Relaxed structures: Im-3m Na(100) on P4/nmm Ta2Se(001)

5 cells of Na(100) on 8 of Ta2Se(001), with [012] along [110]; the film is strained by +1.8% and +1.8% in the plane and −1.8% along its normal. The learned potential PET-MAD placed the film on the substrate, for up to three pairs of terminations. DFT then relaxed up to 6 Å on each side of the interface, with the rest of the substrate held and the rest of the film rigid, and the same atoms of each slab alone.

The interface (Na30Se32Ta64), relaxed in r2SCAN+rVV10:
126
Lattice="6.7328 6.7328 0 -6.7328 6.7328 0 0 0 43.2" pbc="T T F"
Se -0.003 1.685 7.05
Se -3.369 5.052 7.05
Se -0.003 5.052 7.05
Se 3.364 5.052 7.05
Se -3.369 8.418 7.05
Se -0.003 8.418 7.05
Se 3.364 8.418 7.05
Se -0.003 11.784 7.05
Ta -1.686 3.363 8.258
Ta 1.68 3.363 8.258
Ta -5.053 6.729 8.258
Ta -1.686 6.729 8.258
Ta 1.68 6.729 8.258
Ta 5.047 6.73 8.258
Ta -1.686 10.096 8.258
Ta 1.68 10.096 8.258
Ta 0.001 1.684 9.861
Ta -3.366 5.05 9.861
Ta 0.001 5.05 9.861
Ta 3.367 5.05 9.861
Ta -3.365 8.416 9.861
Ta 0.001 8.416 9.861
Ta 3.367 8.416 9.861
Ta 0.001 11.783 9.861
Ta -1.683 3.366 11.38
Ta 1.683 3.366 11.38
Ta -5.05 6.733 11.38
Ta -1.683 6.733 11.38
Ta 1.683 6.733 11.38
Ta 5.05 6.733 11.38
Ta -1.683 10.099 11.38
Ta 1.683 10.099 11.38
Ta 0 1.683 13.007
Ta -3.366 5.05 13.007
Ta 0 5.05 13.007
Ta 3.366 5.05 13.007
Ta -3.366 8.416 13.007
Ta 0 8.416 13.007
Ta 3.366 8.416 13.007
Ta 0 11.782 13.007
Se -1.683 3.366 14.22
Se 1.683 3.366 14.22
Se -5.05 6.733 14.22
Se -1.683 6.733 14.22
Se 1.683 6.733 14.22
Se 5.05 6.733 14.22
Se -1.683 10.099 14.22
Se 1.683 10.099 14.22
Se 0 1.683 16.997
Se -3.366 5.05 16.997
Se 0 5.05 16.997
Se 3.366 5.05 16.997
Se -3.366 8.416 16.997
Se 0 8.416 16.997
Se 3.366 8.416 16.997
Se 0 11.782 16.997
Ta -1.683 3.366 18.209
Ta 1.683 3.366 18.209
Ta -5.05 6.733 18.209
Ta -1.683 6.733 18.209
Ta 1.683 6.733 18.209
Ta 5.05 6.733 18.209
Ta -1.683 10.099 18.209
Ta 1.683 10.099 18.209
Ta 0 1.683 19.837
Ta -3.366 5.05 19.837
Ta 0 5.05 19.837
Ta 3.366 5.05 19.837
Ta -3.366 8.416 19.837
Ta 0 8.416 19.837
Ta 3.366 8.416 19.837
Ta 0 11.782 19.837
Ta -1.68 3.367 21.346
Ta -1.685 6.736 21.349
Ta 1.683 6.73 21.346
Ta 5.053 6.729 21.347
Ta 1.681 10.101 21.345
Ta 1.685 3.365 21.351
Ta -5.05 6.735 21.351
Ta -1.686 10.099 21.35
Ta -0.002 5.048 22.948
Ta -3.365 5.062 22.939
Ta -0.016 8.419 22.941
Ta 3.374 8.411 22.924
Ta 0.009 1.683 22.955
Ta 3.371 5.036 22.957
Ta -3.366 8.422 22.97
Ta -0.006 11.783 22.958
Se 1.681 6.729 24.248
Se 1.685 10.1 24.24
Se -1.682 3.367 24.259
Se 1.682 3.368 24.282
Se -5.052 6.736 24.28
Se -1.686 6.735 24.277
Se 5.055 6.728 24.261
Se -1.685 10.1 24.294
Na -3.465 5.026 26.323
Na 3.46 8.343 26.26
Na 0.073 8.487 26.335
Na -0.123 5.072 26.407
Na 0.122 1.779 26.481
Na 3.295 4.944 26.49
Na -0.11 11.863 26.528
Na -3.248 8.284 26.684
Na 1.449 6.791 29.057
Na 2.266 10.008 29.064
Na 4.804 7.502 29.425
Na 1.706 3.484 29.694
Na -5.402 6.607 29.659
Na -1.243 9.646 29.704
Na -1.85 5.538 29.79
Na -0.771 2.694 32.212
Na 4.615 5.388 32.212
Na 0.576 6.734 32.212
Na -3.464 8.081 32.212
Na 1.922 10.774 32.212
Na 1.91 4.026 34.256
Na -2.13 5.373 34.256
Na -6.169 6.719 34.256
Na 3.257 8.066 34.256
Na -0.783 9.412 34.256
Na -0.783 2.684 36.309
Na 4.604 5.377 36.309
Na 0.564 6.723 36.309
Na -3.476 8.07 36.309
Na 1.91 10.763 36.309

The strained slab of Im-3m Na(100) alone (Na30), relaxed in r2SCAN+rVV10:
30
Lattice="6.7328 6.7328 0 -6.7328 6.7328 0 0 0 24" pbc="T T F"
Na 1.996 3.984 6.894
Na -2.044 5.334 6.875
Na -6.079 6.686 6.882
Na 3.341 8.021 6.888
Na -0.692 9.372 6.882
Na -0.7 2.64 8.972
Na 4.693 5.33 8.975
Na 0.639 6.673 8.975
Na -3.389 8.026 8.975
Na 1.994 10.728 8.97
Na 1.993 3.982 10.988
Na -2.05 5.326 10.996
Na -6.083 6.676 10.988
Na 3.334 8.023 10.983
Na -0.695 9.373 10.987
Na -0.701 2.639 13.029
Na 4.685 5.332 13.029
Na 0.646 6.678 13.029
Na -3.394 8.025 13.029
Na 1.992 10.718 13.029
Na 1.98 3.97 15.073
Na -2.059 5.317 15.073
Na -6.099 6.663 15.073
Na 3.327 8.01 15.073
Na -0.713 9.357 15.073
Na -0.713 2.628 17.125
Na 4.673 5.321 17.125
Na 0.634 6.668 17.125
Na -3.406 8.014 17.125
Na 1.98 10.707 17.125
